Relaxed structures from a DFT study of Al substituting for Ni at the coincidence interface of NiAl(110) with Ru(0001)

They can include metastable forms and reference structures, such as a clean host or a free molecule. Learned potentials proposed many of the starting structures, and made any amorphous part.

A periodic cell (Al57Ni55Ru60), relaxed in r2SCAN with the first 31 atoms held:
172
Lattice="0 8.0993 0 -11.4542 -4.0497 0 -1.27 0 22.9982" pbc="T T T"
Ru -9.828 -2.694 18.972
Ru -12.131 -1.323 18.952
Ru -7.493 -1.332 18.971
Ru -9.79 0.001 18.965
Ru -5.289 0.001 19.039
Ru -12.131 1.324 18.952
Ru -7.493 1.334 18.971
Ru -2.93 1.272 18.964
Ru -9.828 2.695 18.972
Ru -5.188 2.766 18.962
Ru -12.036 4.05 19.011
Ru -7.566 4.05 18.987
Ru -5.188 5.334 18.962
Ru -2.93 6.829 18.964
Ru -2.924 4.05 19.089
Al -11.429 -2.161 21.174
Al -8.602 -2.043 21.175
Ni -7.287 0.001 21.225
Ni -4.118 0.001 21.246
Ni -1.669 0.001 21.24
Al -5.777 1.871 21.181
Al -8.602 2.044 21.175
Al -11.429 2.162 21.174
Al -2.874 2.252 21.186
Ni -9.928 4.05 21.223
Ni -4.55 4.05 21.21
Ni -1.196 4.05 21.193
Al -2.874 5.849 21.186
Al -5.777 6.229 21.181
Ni -10.062 0.001 21.402
Ni -7.091 4.05 21.38
Ni -8.745 -2.046 0.232
Ni -5.864 -2.006 0.235
Al -4.418 0.001 0.216
Ni -8.743 2.048 0.232
Ni -5.864 2.008 0.236
Ni -3.005 2.036 0.203
Ni -0.151 2.038 0.204
Al -10.197 4.05 0.199
Al -1.576 4.05 0.214
Ni -3.003 6.067 0.205
Ni -0.152 6.065 0.202
Al -10.182 0.002 0.299
Al -7.303 0 0.276
Al -1.583 0.002 0.302
Al -7.296 4.051 0.259
Al -4.425 4.052 0.308
Ni -8.725 4.051 2.246
Al -10.151 -2.029 2.263
Al -7.278 -2.025 2.266
Ni -8.714 0.001 2.282
Ni -5.832 0.001 2.261
Ni -2.988 0 2.286
Al -10.151 2.03 2.262
Al -7.278 2.026 2.266
Al -4.407 2.022 2.266
Al -1.554 2.026 2.261
Ni -11.571 4.051 2.272
Ni -5.845 4.051 2.282
Ni -2.967 4.05 2.272
Ni -0.137 4.05 2.272
Al -4.406 6.079 2.266
Al -1.554 6.075 2.261
Ni -11.554 -2.028 4.293
Ni -8.686 -2.019 4.288
Al -10.125 -0.001 4.285
Al -7.239 0 4.291
Al -4.395 -0.001 4.299
Al -1.526 -0.001 4.296
Ni -11.554 2.026 4.293
Ni -8.686 2.018 4.287
Ni -5.82 2.03 4.292
Ni -2.957 2.02 4.304
Al -10.115 4.049 4.292
Al -7.272 4.049 4.279
Al -4.381 4.049 4.287
Al -1.528 4.049 4.291
Ni -5.82 6.068 4.292
Ni -2.957 6.078 4.304
Al -10.093 -2.034 6.311
Al -7.222 -2.025 6.321
Ni -11.533 -0.002 6.297
Ni -8.659 -0.003 6.287
Ni -5.781 -0.002 6.341
Ni -2.938 -0.002 6.319
Al -10.093 2.029 6.311
Al -7.223 2.02 6.32
Al -4.361 2.015 6.334
Al -1.512 2.024 6.337
Ni -11.527 4.047 6.316
Ni -8.659 4.047 6.327
Ni -5.818 4.047 6.264
Ni -2.921 4.048 6.301
Al -4.361 6.08 6.335
Al -1.512 6.071 6.338
Al -4.376 4.045 8.208
Ni -8.633 -2.052 8.348
Al -10.074 -0.004 8.266
Al -7.232 -0.004 8.306
Al -1.477 -0.004 8.298
Ni -8.632 2.045 8.347
Al -7.194 4.047 8.332
Al -1.455 4.048 8.343
Ni -11.49 -2.018 8.355
Al -4.315 -0.002 8.386
Ni -11.487 2.012 8.357
Ni -5.762 1.991 8.391
Al -10.078 4.047 8.355
Ni -5.758 6.101 8.392
Ni -2.919 2.056 8.462
Ni -2.921 6.036 8.463
Ni -8.704 -0.005 10.202
Ni -5.645 4.043 10.203
Ni -11.573 4.049 10.32
Al -9.986 -2.149 10.405
Al -7.197 -2.057 10.428
Ni -11.241 0 10.369
Ni -6.026 -0.002 10.375
Ni -2.583 0.001 10.393
Al -9.984 2.146 10.404
Al -7.202 2.05 10.43
Al -1.338 2.17 10.391
Ni -8.56 4.049 10.368
Al -1.338 5.93 10.391
Al -4.396 1.714 10.478
Al -4.395 6.385 10.48
Al -3.198 4.051 10.567
Ru -1.419 4.054 12.456
Ru -10.618 -1.285 12.635
Ru -5.994 -1.347 12.64
Ru -8.246 0.007 12.602
Ru -3.757 0.005 12.616
Ru -10.618 1.293 12.635
Ru -1.436 1.275 12.648
Ru -5.994 1.354 12.641
Ru -8.315 2.723 12.634
Ru -10.52 4.053 12.571
Ru -6.029 4.057 12.643
Ru -8.315 5.386 12.634
Ru -1.436 6.831 12.646
Ru -3.71 2.691 12.668
Ru -3.709 5.414 12.671
Ru -9.833 -2.687 14.74
Ru -12.128 -1.349 14.724
Ru -7.536 -1.343 14.74
Ru -9.808 0.004 14.715
Ru -2.954 1.348 14.742
Ru -12.127 1.354 14.724
Ru -7.535 1.351 14.743
Ru -9.835 2.693 14.739
Ru -5.246 2.716 14.745
Ru -7.545 4.055 14.732
Ru -5.246 5.391 14.747
Ru -2.954 6.756 14.742
Ru -5.26 0.003 14.766
Ru -12.09 4.052 14.757
Ru -2.945 4.051 14.767
Ru -3.723 0.002 16.843
Ru -10.555 4.05 16.844
Ru -1.411 4.053 16.816
Ru -5.983 -1.355 16.866
Ru -10.574 -1.337 16.872
Ru -8.274 0 16.877
Ru -10.575 1.339 16.874
Ru -1.399 1.345 16.881
Ru -5.982 1.359 16.866
Ru -8.285 2.701 16.865
Ru -3.684 2.702 16.881
Ru -6.011 4.051 16.885
Ru -8.284 5.401 16.866
Ru -3.684 5.4 16.881
Ru -1.399 6.757 16.88

A periodic cell (Al57Ni55Ru60), relaxed in r2SCAN with the first 31 atoms held:
172
Lattice="0 8.0993 0 -11.4542 -4.0497 0 -1.27 0 22.9982" pbc="T T T"
Ru -9.828 -2.694 18.972
Ru -12.131 -1.323 18.952
Ru -7.493 -1.332 18.971
Ru -9.79 0.001 18.965
Ru -5.289 0.001 19.039
Ru -12.131 1.324 18.952
Ru -7.493 1.334 18.971
Ru -2.93 1.272 18.964
Ru -9.828 2.695 18.972
Ru -5.188 2.766 18.962
Ru -12.036 4.05 19.011
Ru -7.566 4.05 18.987
Ru -5.188 5.334 18.962
Ru -2.93 6.829 18.964
Ru -2.924 4.05 19.089
Al -11.429 -2.161 21.174
Al -8.602 -2.043 21.175
Ni -7.287 0.001 21.225
Ni -4.118 0.001 21.246
Ni -1.669 0.001 21.24
Al -5.777 1.871 21.181
Al -8.602 2.044 21.175
Al -11.429 2.162 21.174
Al -2.874 2.252 21.186
Ni -9.928 4.05 21.223
Ni -4.55 4.05 21.21
Ni -1.196 4.05 21.193
Al -2.874 5.849 21.186
Al -5.777 6.229 21.181
Ni -10.062 0.001 21.402
Ni -7.091 4.05 21.38
Ni -8.773 -2.047 0.228
Ni -5.89 -2.006 0.233
Al -4.446 -0.001 0.213
Ni -8.772 2.048 0.233
Ni -5.893 2.007 0.234
Ni -3.03 2.035 0.199
Ni -0.177 2.037 0.197
Al -10.225 4.049 0.2
Al -1.602 4.049 0.217
Ni -3.028 6.065 0.207
Ni -0.179 6.065 0.202
Al -10.211 0.001 0.3
Al -7.331 0 0.275
Al -1.608 0.001 0.301
Al -7.322 4.05 0.256
Al -4.451 4.051 0.308
Ni -8.774 4.049 2.243
Al -10.204 -2.031 2.257
Al -7.327 -2.027 2.257
Ni -8.766 -0.002 2.285
Ni -5.886 -0.001 2.252
Ni -3.043 -0.001 2.277
Ni -0.17 -0.003 2.278
Al -10.202 2.028 2.262
Al -7.333 2.024 2.267
Al -4.465 2.02 2.255
Al -1.604 2.025 2.255
Ni -5.899 4.048 2.279
Ni -3.02 4.047 2.279
Ni -0.187 4.049 2.286
Al -4.459 6.076 2.265
Al -1.606 6.072 2.26
Ni -11.629 -2.03 4.286
Ni -8.745 -2.024 4.265
Al -10.201 -0.001 4.295
Al -7.315 -0.001 4.29
Al -4.479 -0.007 4.294
Al -1.605 -0.007 4.292
Ni -11.629 2.022 4.296
Ni -8.763 2.015 4.293
Ni -5.896 2.028 4.288
Ni -3.056 2.019 4.271
Al -10.192 4.044 4.287
Al -7.34 4.043 4.284
Al -4.464 4.048 4.29
Al -1.605 4.047 4.299
Ni -5.901 6.064 4.288
Ni -3.037 6.072 4.3
Al -10.155 -2.029 6.259
Al -7.33 -2.026 6.323
Ni -11.637 -0.028 6.347
Ni -8.745 0.002 6.294
Ni -5.896 -0.007 6.348
Ni -3.056 -0.015 6.303
Al -10.197 2.029 6.316
Al -7.327 2.019 6.313
Al -4.468 2.011 6.329
Al -1.648 2.015 6.263
Ni -8.767 4.045 6.311
Ni -5.899 4.043 6.295
Ni -3.036 4.042 6.314
Ni -11.62 4.064 6.337
Al -4.472 6.069 6.321
Al -1.605 6.057 6.32
Al -1.661 -0.117 8.275
Al -10.139 0.097 8.273
Al -4.476 4.016 8.298
Al -7.329 4.067 8.293
Ni -8.832 -2.036 8.375
Al -7.342 -0.023 8.36
Al -4.451 0.01 8.388
Ni -11.629 2.011 8.39
Ni -8.709 2.042 8.379
Ni -5.912 1.994 8.359
Ni -2.963 2.021 8.392
Al -10.141 3.969 8.377
Al -1.666 4.116 8.387
Ni -3.096 6.041 8.396
Ni -5.887 6.091 8.36
Al -11.629 -2.033 8.47
Ni -5.91 4.04 10.181
Ni -11.831 -3.971 10.312
Ni -11.393 -0.072 10.336
Ni -8.88 -0.029 10.271
Ni -2.855 0.021 10.324
Al -7.293 -1.978 10.419
Ni -5.94 -0.004 10.374
Al -7.312 1.935 10.441
Al -4.522 1.941 10.42
Al -10.171 2.2 10.415
Ni -8.556 4.008 10.385
Ni -3.296 4.087 10.405
Al -1.614 5.87 10.419
Al -4.508 6.185 10.443
Al -10.045 -2.26 10.533
Al -1.744 2.293 10.532
Ru -10.497 4.041 12.533
Ru -1.404 4.063 12.527
Ru -5.948 -1.348 12.634
Ru -8.182 0.006 12.611
Ru -3.723 0.002 12.619
Ru -10.565 1.277 12.636
Ru -5.945 1.353 12.635
Ru -8.272 2.73 12.644
Ru -3.633 2.712 12.642
Ru -5.952 4.056 12.634
Ru -8.269 5.371 12.638
Ru -1.365 6.82 12.64
Ru -10.576 -1.264 12.662
Ru -1.358 1.28 12.673
Ru -3.635 5.394 12.655
Ru -9.8 -2.695 14.737
Ru -7.503 -1.351 14.744
Ru -12.095 -1.348 14.731
Ru -9.763 0.004 14.732
Ru -2.922 1.342 14.729
Ru -12.091 1.354 14.721
Ru -7.498 1.353 14.748
Ru -9.802 2.693 14.738
Ru -5.203 2.713 14.732
Ru -7.5 4.05 14.722
Ru -5.206 5.392 14.736
Ru -2.919 6.762 14.724
Ru -5.229 0.002 14.757
Ru -12.06 4.047 14.788
Ru -2.924 4.051 14.775
Ru -3.705 0 16.839
Ru -10.533 4.049 16.846
Ru -1.393 4.053 16.819
Ru -5.964 -1.357 16.864
Ru -10.556 -1.339 16.875
Ru -8.253 -0.001 16.88
Ru -10.557 1.339 16.876
Ru -1.385 1.343 16.886
Ru -5.961 1.358 16.865
Ru -8.265 2.702 16.866
Ru -3.668 2.698 16.88
Ru -5.991 4.049 16.886
Ru -8.265 5.397 16.867
Ru -3.668 5.403 16.879
Ru -1.386 6.756 16.883

A periodic cell (Al57Ni55Ru60), relaxed in r2SCAN with the first 31 atoms held:
172
Lattice="0 8.0993 0 -11.4542 -4.0497 0 -1.27 0 22.9982" pbc="T T T"
Ru -9.828 -2.694 18.972
Ru -12.131 -1.323 18.952
Ru -7.493 -1.332 18.971
Ru -9.79 0.001 18.965
Ru -5.289 0.001 19.039
Ru -12.131 1.324 18.952
Ru -7.493 1.334 18.971
Ru -2.93 1.272 18.964
Ru -9.828 2.695 18.972
Ru -5.188 2.766 18.962
Ru -12.036 4.05 19.011
Ru -7.566 4.05 18.987
Ru -5.188 5.334 18.962
Ru -2.93 6.829 18.964
Ru -2.924 4.05 19.089
Al -11.429 -2.161 21.174
Al -8.602 -2.043 21.175
Ni -7.287 0.001 21.225
Ni -4.118 0.001 21.246
Ni -1.669 0.001 21.24
Al -5.777 1.871 21.181
Al -8.602 2.044 21.175
Al -11.429 2.162 21.174
Al -2.874 2.252 21.186
Ni -9.928 4.05 21.223
Ni -4.55 4.05 21.21
Ni -1.196 4.05 21.193
Al -2.874 5.849 21.186
Al -5.777 6.229 21.181
Ni -10.062 0.001 21.402
Ni -7.091 4.05 21.38
Ni -8.745 -2.046 0.232
Ni -5.864 -2.006 0.235
Al -4.419 0 0.216
Ni -8.744 2.048 0.232
Ni -5.864 2.008 0.236
Ni -3.005 2.035 0.203
Ni -0.152 2.038 0.204
Al -10.197 4.05 0.199
Al -1.576 4.05 0.214
Ni -3.003 6.067 0.205
Ni -0.153 6.065 0.202
Al -10.182 0.002 0.299
Al -7.303 0 0.276
Al -1.583 0.002 0.302
Al -7.296 4.051 0.259
Al -4.425 4.051 0.308
Ni -8.725 4.05 2.246
Al -10.151 -2.029 2.263
Al -7.279 -2.025 2.266
Ni -8.714 0 2.282
Ni -5.833 0.001 2.261
Ni -2.989 0 2.286
Al -10.151 2.03 2.262
Al -7.279 2.025 2.266
Al -4.407 2.022 2.266
Al -1.554 2.026 2.261
Ni -11.571 4.051 2.272
Ni -5.846 4.05 2.281
Ni -2.967 4.05 2.272
Ni -0.137 4.05 2.272
Al -4.407 6.079 2.266
Al -1.554 6.074 2.261
Ni -11.555 -2.028 4.293
Ni -8.687 -2.019 4.288
Al -10.126 -0.001 4.285
Al -7.24 -0.001 4.291
Al -4.396 -0.001 4.299
Al -1.527 -0.001 4.296
Ni -11.555 2.026 4.293
Ni -8.687 2.017 4.287
Ni -5.821 2.03 4.292
Ni -2.958 2.019 4.303
Al -10.116 4.049 4.292
Al -7.272 4.049 4.279
Al -4.382 4.049 4.287
Al -1.529 4.049 4.291
Ni -5.82 6.068 4.292
Ni -2.958 6.078 4.304
Al -10.094 -2.034 6.311
Al -7.223 -2.025 6.321
Ni -11.534 -0.002 6.297
Ni -8.66 -0.003 6.287
Ni -5.782 -0.002 6.341
Ni -2.939 -0.003 6.318
Al -10.094 2.028 6.311
Al -7.224 2.02 6.32
Al -4.362 2.015 6.334
Al -1.512 2.024 6.337
Ni -11.528 4.047 6.316
Ni -8.66 4.047 6.327
Ni -5.819 4.047 6.264
Ni -2.922 4.047 6.301
Al -4.362 6.079 6.335
Al -1.513 6.071 6.338
Al -4.377 4.045 8.208
Ni -8.634 -2.052 8.348
Al -10.075 -0.004 8.266
Al -7.233 -0.005 8.306
Al -1.477 -0.004 8.297
Ni -8.634 2.045 8.347
Al -7.195 4.047 8.332
Al -1.456 4.048 8.343
Ni -11.491 -2.019 8.355
Al -4.316 -0.002 8.385
Ni -11.488 2.011 8.357
Ni -5.763 1.99 8.391
Al -10.079 4.047 8.355
Ni -5.759 6.101 8.392
Ni -2.92 2.056 8.462
Ni -2.922 6.035 8.463
Ni -8.705 -0.006 10.202
Ni -5.646 4.042 10.203
Ni -11.575 4.048 10.32
Al -9.987 -2.15 10.405
Al -7.198 -2.057 10.428
Ni -11.242 -0.001 10.369
Ni -6.027 -0.002 10.375
Ni -2.584 0 10.393
Al -7.203 2.049 10.429
Al -9.985 2.145 10.404
Al -1.339 2.169 10.39
Ni -8.561 4.048 10.368
Al -1.339 5.929 10.391
Al -4.397 1.714 10.478
Al -4.396 6.385 10.48
Al -3.199 4.05 10.567
Ru -1.42 4.054 12.455
Ru -10.619 -1.285 12.634
Ru -5.995 -1.347 12.64
Ru -8.246 0.007 12.602
Ru -3.757 0.005 12.616
Ru -10.619 1.293 12.634
Ru -1.437 1.275 12.647
Ru -5.995 1.354 12.64
Ru -8.315 2.723 12.634
Ru -10.52 4.053 12.571
Ru -6.03 4.057 12.642
Ru -8.316 5.386 12.634
Ru -1.437 6.831 12.646
Ru -3.711 2.691 12.668
Ru -3.71 5.414 12.671
Ru -9.834 -2.687 14.739
Ru -12.128 -1.349 14.724
Ru -7.536 -1.343 14.74
Ru -9.809 0.004 14.714
Ru -2.954 1.348 14.742
Ru -12.128 1.354 14.723
Ru -7.535 1.351 14.743
Ru -9.835 2.692 14.739
Ru -5.247 2.716 14.744
Ru -7.546 4.055 14.732
Ru -5.247 5.391 14.746
Ru -2.954 6.756 14.741
Ru -5.261 0.004 14.766
Ru -12.091 4.052 14.757
Ru -2.945 4.051 14.766
Ru -3.723 0.002 16.843
Ru -10.555 4.05 16.844
Ru -1.411 4.053 16.816
Ru -5.983 -1.355 16.866
Ru -10.575 -1.337 16.872
Ru -8.274 0 16.877
Ru -10.575 1.339 16.874
Ru -1.399 1.345 16.881
Ru -5.982 1.359 16.866
Ru -8.285 2.701 16.865
Ru -3.684 2.702 16.881
Ru -6.011 4.051 16.885
Ru -8.285 5.401 16.866
Ru -3.684 5.4 16.881
Ru -1.399 6.757 16.88

A periodic cell (Al56Ni56Ru60), relaxed in r2SCAN with the first 31 atoms held:
172
Lattice="0 8.0993 0 -11.4542 -4.0497 0 -1.27 0 22.9982" pbc="T T T"
Ru -9.828 -2.694 18.972
Ru -12.131 -1.323 18.952
Ru -7.493 -1.332 18.971
Ru -9.79 0.001 18.965
Ru -5.289 0.001 19.039
Ru -12.131 1.324 18.952
Ru -7.493 1.334 18.971
Ru -2.93 1.272 18.964
Ru -9.828 2.695 18.972
Ru -5.188 2.766 18.962
Ru -12.036 4.05 19.011
Ru -7.566 4.05 18.987
Ru -5.188 5.334 18.962
Ru -2.93 6.829 18.964
Ru -2.924 4.05 19.089
Al -11.429 -2.161 21.174
Al -8.602 -2.043 21.175
Ni -7.287 0.001 21.225
Ni -4.118 0.001 21.246
Ni -1.669 0.001 21.24
Al -5.777 1.871 21.181
Al -8.602 2.044 21.175
Al -11.429 2.162 21.174
Al -2.874 2.252 21.186
Ni -9.928 4.05 21.223
Ni -4.55 4.05 21.21
Ni -1.196 4.05 21.193
Al -2.874 5.849 21.186
Al -5.777 6.229 21.181
Ni -10.062 0.001 21.402
Ni -7.091 4.05 21.38
Ni -8.756 -2.063 0.235
Ni -5.877 -2.023 0.238
Al -4.435 -0.016 0.217
Ni -8.758 2.031 0.233
Ni -5.881 1.99 0.235
Ni -3.015 2.017 0.202
Ni -0.168 2.019 0.203
Al -10.21 4.034 0.199
Al -1.591 4.035 0.218
Ni -3.022 6.049 0.209
Ni -0.162 6.047 0.205
Al -10.196 -0.02 0.3
Al -7.318 -0.02 0.279
Al -1.597 -0.023 0.302
Al -7.308 4.033 0.261
Al -4.439 4.029 0.312
Ni -8.751 4.012 2.248
Al -10.177 -2.067 2.264
Al -7.306 -2.064 2.272
Ni -8.742 -0.041 2.289
Ni -5.862 -0.039 2.266
Ni -3.017 -0.042 2.281
Al -10.177 1.99 2.266
Al -7.308 1.986 2.268
Al -4.435 1.983 2.266
Al -1.578 1.986 2.263
Ni -5.873 4.009 2.287
Ni -2.994 4.008 2.282
Ni -0.162 4.011 2.277
Al -4.435 6.037 2.275
Al -1.581 6.034 2.266
Ni -0.141 8.058 2.269
Ni -11.586 -2.086 4.294
Ni -8.731 -2.077 4.3
Al -10.167 -0.058 4.299
Al -7.285 -0.058 4.3
Al -4.439 -0.058 4.299
Al -1.564 -0.057 4.291
Ni -11.591 1.972 4.301
Ni -8.726 1.96 4.292
Ni -5.865 1.974 4.294
Ni -2.998 1.962 4.293
Al -10.152 3.992 4.294
Al -7.312 3.993 4.284
Al -4.419 3.994 4.3
Al -1.565 3.992 4.3
Ni -5.865 6.011 4.302
Ni -2.995 6.024 4.318
Al -10.152 -2.107 6.335
Al -7.285 -2.097 6.337
Ni -11.587 -0.077 6.324
Ni -8.717 -0.08 6.309
Ni -5.847 -0.076 6.346
Ni -2.991 -0.077 6.306
Al -7.28 1.946 6.329
Al -4.422 1.944 6.317
Al -1.553 1.947 6.319
Al -10.14 1.951 6.32
Ni -11.571 3.963 6.313
Ni -8.713 3.977 6.332
Ni -5.879 3.979 6.276
Ni -2.957 3.976 6.328
Al -4.414 6.001 6.339
Al -1.56 5.993 6.346
Al -4.43 3.951 8.222
Al -10.146 -0.095 8.3
Al -7.304 -0.09 8.337
Al -1.538 -0.078 8.287
Ni -3.008 1.918 8.329
Al -7.253 3.962 8.347
Ni -11.572 -2.137 8.364
Ni -8.71 -2.139 8.385
Al -4.383 -0.107 8.374
Ni -11.553 1.922 8.353
Ni -5.822 1.9 8.388
Ni -8.701 1.963 8.358
Al -1.506 3.909 8.407
Al -10.145 3.965 8.365
Ni -5.826 6.006 8.387
Ni -2.967 5.923 8.455
Ni -5.681 3.884 10.218
Ni -8.802 -0.12 10.255
Ni -2.696 -0.098 10.325
Ni -11.705 4.005 10.329
Al -10.171 -2.234 10.415
Al -7.231 -2.123 10.428
Ni -6.031 -0.063 10.37
Ni -11.337 -0.037 10.41
Al -4.381 1.666 10.441
Al -7.285 1.941 10.427
Al -10.069 2.105 10.396
Ni -1.616 2.19 10.372
Ni -8.615 4.002 10.376
Al -1.408 5.899 10.394
Al -4.462 6.253 10.461
Al -3.152 3.971 10.567
Ru -1.393 4.073 12.537
Ru -10.583 -1.261 12.64
Ru -5.977 -1.341 12.638
Ru -8.213 0.026 12.615
Ru -3.734 0.014 12.603
Ru -1.385 1.319 12.612
Ru -5.972 1.367 12.623
Ru -8.299 2.738 12.635
Ru -3.686 2.685 12.647
Ru -10.513 4.065 12.557
Ru -6.002 4.093 12.648
Ru -8.302 5.387 12.634
Ru -1.403 6.849 12.638
Ru -10.597 1.298 12.65
Ru -3.67 5.417 12.658
Ru -9.817 -2.682 14.741
Ru -12.109 -1.349 14.717
Ru -7.521 -1.337 14.739
Ru -9.787 0.013 14.728
Ru -2.927 1.348 14.713
Ru -12.112 1.366 14.729
Ru -7.515 1.362 14.748
Ru -9.819 2.703 14.74
Ru -5.231 2.726 14.736
Ru -7.526 4.063 14.727
Ru -5.223 5.402 14.748
Ru -2.938 6.766 14.734
Ru -5.241 0.015 14.755
Ru -12.08 4.065 14.755
Ru -2.934 4.055 14.761
Ru -3.713 0.008 16.837
Ru -10.549 4.056 16.843
Ru -1.403 4.054 16.814
Ru -10.566 -1.333 16.873
Ru -5.973 -1.349 16.864
Ru -8.263 0.004 16.878
Ru -10.566 1.345 16.877
Ru -1.395 1.348 16.88
Ru -5.971 1.362 16.864
Ru -8.276 2.707 16.867
Ru -3.676 2.703 16.874
Ru -6.001 4.055 16.885
Ru -8.275 5.404 16.866
Ru -3.674 5.405 16.879
Ru -1.393 6.764 16.879

A periodic cell (Al56Ni56Ru60), relaxed in r2SCAN with the first 31 atoms held:
172
Lattice="0 8.0993 0 -11.4542 -4.0497 0 -1.27 0 22.9982" pbc="T T T"
Ru -9.828 -2.694 18.972
Ru -12.131 -1.323 18.952
Ru -7.493 -1.332 18.971
Ru -9.79 0.001 18.965
Ru -5.289 0.001 19.039
Ru -12.131 1.324 18.952
Ru -7.493 1.334 18.971
Ru -2.93 1.272 18.964
Ru -9.828 2.695 18.972
Ru -5.188 2.766 18.962
Ru -12.036 4.05 19.011
Ru -7.566 4.05 18.987
Ru -5.188 5.334 18.962
Ru -2.93 6.829 18.964
Ru -2.924 4.05 19.089
Al -11.429 -2.161 21.174
Al -8.602 -2.043 21.175
Ni -7.287 0.001 21.225
Ni -4.118 0.001 21.246
Ni -1.669 0.001 21.24
Al -5.777 1.871 21.181
Al -8.602 2.044 21.175
Al -11.429 2.162 21.174
Al -2.874 2.252 21.186
Ni -9.928 4.05 21.223
Ni -4.55 4.05 21.21
Ni -1.196 4.05 21.193
Al -2.874 5.849 21.186
Al -5.777 6.229 21.181
Ni -10.062 0.001 21.402
Ni -7.091 4.05 21.38
Ni -8.771 -2.045 0.236
Ni -5.892 -2.005 0.238
Al -4.448 0.001 0.219
Ni -8.77 2.049 0.236
Ni -5.892 2.009 0.238
Ni -3.033 2.036 0.207
Ni -0.177 2.038 0.206
Al -10.223 4.05 0.201
Al -1.605 4.051 0.219
Ni -3.031 6.067 0.208
Ni -0.179 6.066 0.205
Al -10.209 0.003 0.302
Al -7.33 0.001 0.28
Al -1.611 0.003 0.303
Al -7.321 4.052 0.262
Al -4.453 4.052 0.314
Ni -8.774 4.053 2.249
Al -10.202 -2.026 2.267
Al -7.331 -2.023 2.275
Ni -8.765 0.003 2.292
Ni -5.887 0.003 2.266
Ni -3.043 0.003 2.285
Ni -0.169 0.003 2.275
Al -10.202 2.032 2.267
Al -7.331 2.028 2.275
Al -4.462 2.024 2.273
Al -1.605 2.028 2.265
Ni -5.899 4.052 2.291
Ni -3.021 4.052 2.286
Ni -0.187 4.052 2.282
Al -4.461 6.08 2.273
Al -1.606 6.076 2.265
Ni -11.629 -2.024 4.299
Ni -8.766 -2.018 4.299
Al -10.201 0.001 4.303
Al -7.321 0.002 4.305
Al -4.474 0.002 4.308
Al -1.604 0.002 4.3
Ni -11.629 2.028 4.3
Ni -8.766 2.021 4.298
Ni -5.899 2.033 4.305
Ni -3.035 2.024 4.305
Al -10.192 4.051 4.293
Al -7.344 4.051 4.298
Al -4.461 4.052 4.304
Al -1.605 4.051 4.304
Ni -5.899 6.07 4.303
Ni -3.035 6.079 4.305
Al -10.201 -2.027 6.333
Al -7.336 -2.022 6.329
Ni -11.639 0.001 6.321
Ni -8.763 0 6.317
Ni -3.039 0 6.323
Al -10.201 2.028 6.332
Al -7.337 2.023 6.329
Al -4.463 2.021 6.335
Al -1.602 2.027 6.337
Ni -5.9 4.05 6.312
Ni -11.618 4.05 6.315
Ni -8.781 4.051 6.328
Ni -3.023 4.05 6.331
Al -4.464 6.079 6.335
Al -1.602 6.073 6.337
Ni -5.897 0.001 6.358
Al -10.207 0 8.293
Al -1.594 0 8.295
Al -4.461 4.049 8.311
Al -7.344 4.051 8.307
Ni -11.632 -2.02 8.398
Ni -8.773 -2.04 8.375
Al -7.354 0.001 8.365
Al -4.442 0.002 8.39
Ni -11.629 2.022 8.399
Ni -8.775 2.042 8.374
Ni -5.901 2.003 8.362
Ni -3.026 2.042 8.39
Al -10.213 4.052 8.383
Al -1.596 4.052 8.389
Ni -5.898 6.099 8.362
Ni -3.029 6.06 8.388
Ni -5.908 4.052 10.185
Ni -8.887 0.002 10.272
Ni -2.859 0.004 10.319
Al -10.167 -2.212 10.414
Al -7.315 -1.959 10.425
Ni -11.379 0.005 10.386
Ni -5.939 0.002 10.372
Al -4.504 1.937 10.425
Al -7.316 1.963 10.426
Al -10.166 2.218 10.415
Al -1.619 2.244 10.418
Ni -11.85 4.054 10.377
Ni -8.596 4.052 10.386
Ni -3.254 4.051 10.406
Al -1.622 5.863 10.416
Al -4.503 6.167 10.426
Ru -10.491 4.054 12.539
Ru -1.406 4.056 12.524
Ru -10.567 -1.269 12.637
Ru -5.947 -1.348 12.628
Ru -8.18 0.005 12.609
Ru -3.726 0.006 12.618
Ru -10.567 1.278 12.638
Ru -1.367 1.287 12.644
Ru -5.947 1.356 12.629
Ru -8.278 2.736 12.635
Ru -3.63 2.714 12.641
Ru -5.954 4.056 12.634
Ru -8.278 5.372 12.635
Ru -3.631 5.392 12.644
Ru -1.366 6.819 12.642
Ru -9.802 -2.691 14.737
Ru -12.092 -1.348 14.717
Ru -7.502 -1.349 14.741
Ru -9.765 0.004 14.728
Ru -2.921 1.344 14.723
Ru -12.092 1.354 14.717
Ru -7.501 1.356 14.743
Ru -9.803 2.697 14.736
Ru -5.204 2.714 14.728
Ru -7.501 4.055 14.717
Ru -5.204 5.393 14.731
Ru -2.921 6.762 14.721
Ru -5.23 0.004 14.753
Ru -12.064 4.052 14.78
Ru -2.924 4.051 14.775
Ru -3.705 0.001 16.838
Ru -10.536 4.051 16.844
Ru -1.392 4.053 16.815
Ru -5.964 -1.356 16.862
Ru -10.557 -1.338 16.873
Ru -8.254 0 16.877
Ru -10.558 1.339 16.875
Ru -1.386 1.345 16.883
Ru -5.962 1.359 16.863
Ru -8.266 2.704 16.864
Ru -3.669 2.699 16.878
Ru -5.992 4.05 16.885
Ru -8.266 5.398 16.866
Ru -3.668 5.404 16.878
Ru -1.387 6.757 16.881
